Relaxed structures: F-43m SiGe(110) on F-43m BAs(110)

3 cells of SiGe(110) on 4 of BAs(110), with [1-1-2] along [1-10]; the film is strained by −0.2% and −0.2% in the plane and +0.2% along its normal. The learned potential PET-MAD placed the film on the substrate, for up to three pairs of terminations. DFT then relaxed up to 6 Å on each side of the interface, with the rest of the substrate held and the rest of the film rigid, and the same atoms of each slab alone.

The interface (As56B56Ge36H6Si36), relaxed in r2SCAN+rVV10:
190
Lattice="6.7606 0 0 0 9.5609 0 0 0 60.48" pbc="T T F"
As 3.377 1.116 6.85
As 6.757 1.116 6.85
As 3.377 5.897 6.85
As 6.757 5.897 6.85
B 1.687 2.119 7.377
B 5.068 2.119 7.377
B 1.687 6.899 7.377
B 5.068 6.899 7.377
As 1.69 3.611 8.691
As 5.07 3.611 8.691
B 3.379 4.776 8.676
B 6.76 4.776 8.676
As 1.69 8.392 8.691
As 5.07 8.392 8.691
B 3.379 9.556 8.676
B 6.76 9.556 8.676
As 0.003 1.188 10.378
As 3.383 1.188 10.378
B 1.693 2.383 10.394
B 5.073 2.383 10.394
As 0.003 5.969 10.378
As 3.383 5.969 10.378
B 1.693 7.164 10.394
B 5.073 7.164 10.394
B 0 0 12.07
B 3.38 0 12.07
As 1.69 3.585 12.07
As 5.07 3.585 12.07
B 0 4.78 12.07
B 3.38 4.78 12.07
As 1.69 8.366 12.07
As 5.07 8.366 12.07
As 0 1.195 13.76
As 3.38 1.195 13.76
B 1.69 2.39 13.76
B 5.07 2.39 13.76
As 0 5.976 13.76
As 3.38 5.976 13.76
B 1.69 7.171 13.76
B 5.07 7.171 13.76
B 0 0 15.45
B 3.38 0 15.45
As 1.69 3.585 15.45
As 5.07 3.585 15.45
B 0 4.78 15.45
B 3.38 4.78 15.45
As 1.69 8.366 15.45
As 5.07 8.366 15.45
As 0 1.195 17.14
As 3.38 1.195 17.14
B 1.69 2.39 17.14
B 5.07 2.39 17.14
As 0 5.976 17.14
As 3.38 5.976 17.14
B 1.69 7.171 17.14
B 5.07 7.171 17.14
B 0 0 18.83
B 3.38 0 18.83
As 1.69 3.585 18.83
As 5.07 3.585 18.83
B 0 4.78 18.83
B 3.38 4.78 18.83
As 1.69 8.366 18.83
As 5.07 8.366 18.83
As 0 1.195 20.52
As 3.38 1.195 20.52
B 1.69 2.39 20.52
B 5.07 2.39 20.52
As 0 5.976 20.52
As 3.38 5.976 20.52
B 1.69 7.171 20.52
B 5.07 7.171 20.52
B 0 0 22.211
B 3.38 0 22.211
As 1.69 3.585 22.211
As 5.07 3.585 22.211
B 0 4.78 22.211
B 3.38 4.78 22.211
As 1.69 8.366 22.211
As 5.07 8.366 22.211
As 0 1.195 23.901
As 3.38 1.195 23.901
B 1.69 2.39 23.901
B 5.07 2.39 23.901
As 0 5.976 23.901
As 3.38 5.976 23.901
B 1.69 7.171 23.901
B 5.07 7.171 23.901
B 3.394 0.018 25.597
B 6.755 0.006 25.605
As 1.69 3.555 25.593
As 5.087 3.569 25.598
B 3.378 4.743 25.569
B 0.017 4.769 25.585
As 1.7 8.397 25.584
As 5.068 8.372 25.577
As 0.018 6.025 27.222
As 3.367 5.97 27.199
B 5.069 7.139 27.206
B 1.719 7.19 27.245
As 3.403 1.176 27.33
B 1.691 2.329 27.29
B 5.079 2.391 27.327
As 0.006 1.138 27.355
As 1.654 3.608 28.897
As 5.056 3.787 28.904
B 0.022 4.923 28.923
B 3.316 4.875 28.947
As 5.065 8.127 28.994
As 1.813 8.277 29.014
B 6.757 9.355 28.977
B 3.479 9.469 28.958
Ge 2.837 6.213 30.516
Ge 6.239 0.515 30.841
Si 3.794 0.737 30.771
Si 0.552 5.522 30.812
Si 4.974 2.719 30.967
Ge 0.786 3.114 31.184
Si 4.15 6.16 32.652
Ge 6.485 6.761 32.676
Ge 2.507 0.35 32.837
Si 0.222 9.121 32.823
Ge 4.274 3.783 32.937
Si 2.162 2.68 33.044
Ge 5.679 0.398 34.715
Si 0.92 6.011 34.696
Si 5.517 2.809 34.765
Ge 0.973 3.63 34.84
Ge 3.204 6.774 34.759
Si 3.433 9.13 34.836
Ge 2.165 0.409 36.722
Si 2.163 2.801 36.722
Ge 4.418 3.596 36.722
Si 4.417 5.988 36.722
Ge 6.672 6.783 36.722
Si 6.67 9.175 36.722
Ge 5.545 0.409 38.681
Si 5.544 2.801 38.682
Ge 1.038 3.596 38.681
Si 1.036 5.988 38.682
Ge 3.292 6.783 38.681
Si 3.29 9.175 38.682
Ge 2.165 0.409 40.641
Si 2.163 2.801 40.641
Ge 4.418 3.596 40.641
Si 4.417 5.988 40.641
Ge 6.672 6.783 40.641
Si 6.67 9.175 40.641
Ge 5.545 0.409 42.601
Si 5.544 2.801 42.601
Ge 1.038 3.596 42.601
Si 1.036 5.988 42.601
Ge 3.292 6.783 42.601
Si 3.29 9.175 42.601
Ge 2.165 0.409 44.561
Si 2.163 2.801 44.561
Ge 4.418 3.596 44.561
Si 4.417 5.988 44.561
Ge 6.672 6.783 44.561
Si 6.67 9.175 44.561
Ge 5.545 0.409 46.521
Si 5.544 2.801 46.521
Ge 1.038 3.596 46.521
Si 1.036 5.988 46.521
Ge 3.292 6.783 46.521
Si 3.29 9.175 46.521
Ge 2.167 0.408 48.478
Si 2.163 2.802 48.479
Ge 4.42 3.595 48.478
Si 4.417 5.989 48.479
Ge 6.674 6.782 48.478
Si 6.67 9.176 48.479
Ge 5.546 0.41 50.435
Si 5.546 2.801 50.438
Ge 1.039 3.597 50.435
Si 1.039 5.988 50.438
Ge 3.293 6.784 50.435
Si 3.292 9.175 50.438
Ge 2.147 0.422 52.36
Si 2.172 2.797 52.374
Ge 4.401 3.609 52.36
Si 4.425 5.984 52.374
Ge 6.654 6.796 52.36
Si 6.679 9.171 52.374
H 5.96 0.121 53.579
H 5.13 3.092 53.611
H 1.453 3.308 53.579
H 0.623 6.279 53.611
H 3.706 6.495 53.579
H 2.877 9.466 53.611

The strained slab of F-43m SiGe(110) alone (Ge36H6Si36), relaxed in r2SCAN+rVV10:
78
Lattice="6.7606 0 0 0 9.5609 0 0 0 38.4" pbc="T T F"
Ge 5.805 0.008 7.686
Ge 1.298 3.195 7.686
Ge 3.551 6.382 7.686
Si 5.974 2.277 8.449
Si 1.467 5.464 8.449
Si 3.72 8.651 8.448
Ge 2.223 0.153 9.933
Si 2.215 2.546 9.868
Ge 4.477 3.34 9.933
Si 4.469 5.733 9.868
Ge 6.73 6.527 9.933
Si 6.722 8.92 9.868
Ge 5.641 0.13 11.874
Si 5.631 2.524 11.899
Ge 1.133 3.317 11.874
Si 1.124 5.712 11.899
Ge 3.387 6.504 11.874
Si 3.377 8.899 11.899
Ge 2.246 0.139 13.854
Si 2.244 2.532 13.854
Ge 4.5 3.326 13.854
Si 4.498 5.719 13.854
Ge 6.753 6.513 13.854
Si 6.751 8.906 13.854
Ge 5.626 0.139 15.813
Si 5.625 2.532 15.813
Ge 1.119 3.326 15.813
Si 1.118 5.719 15.813
Ge 3.373 6.513 15.813
Si 3.371 8.906 15.813
Ge 2.246 0.139 17.773
Si 2.244 2.532 17.773
Ge 4.5 3.326 17.773
Si 4.498 5.719 17.773
Ge 6.753 6.513 17.773
Si 6.751 8.906 17.773
Ge 5.626 0.139 19.733
Si 5.625 2.532 19.733
Ge 1.119 3.326 19.733
Si 1.118 5.719 19.733
Ge 3.373 6.513 19.733
Si 3.371 8.906 19.733
Ge 2.246 0.139 21.692
Si 2.244 2.532 21.693
Ge 4.5 3.326 21.692
Si 4.498 5.719 21.693
Ge 6.753 6.513 21.692
Si 6.751 8.906 21.693
Ge 5.626 0.139 23.652
Si 5.625 2.532 23.652
Ge 1.119 3.326 23.652
Si 1.118 5.719 23.652
Ge 3.373 6.513 23.652
Si 3.371 8.906 23.652
Ge 2.248 0.139 25.609
Si 2.244 2.533 25.611
Ge 4.501 3.326 25.609
Si 4.498 5.72 25.611
Ge 6.755 6.513 25.609
Si 6.751 8.907 25.611
Ge 5.628 0.141 27.566
Si 5.627 2.532 27.569
Ge 1.121 3.327 27.566
Si 1.12 5.719 27.569
Ge 3.374 6.514 27.566
Si 3.374 8.906 27.569
Ge 2.229 0.153 29.492
Si 2.253 2.527 29.506
Ge 4.482 3.34 29.492
Si 4.507 5.714 29.506
Ge 6.736 6.527 29.492
Si 0 8.901 29.506
H 5.211 2.823 30.743
H 1.534 3.038 30.711
H 0.705 6.01 30.743
H 3.788 6.225 30.711
H 2.958 9.197 30.743
H 6.041 9.412 30.711
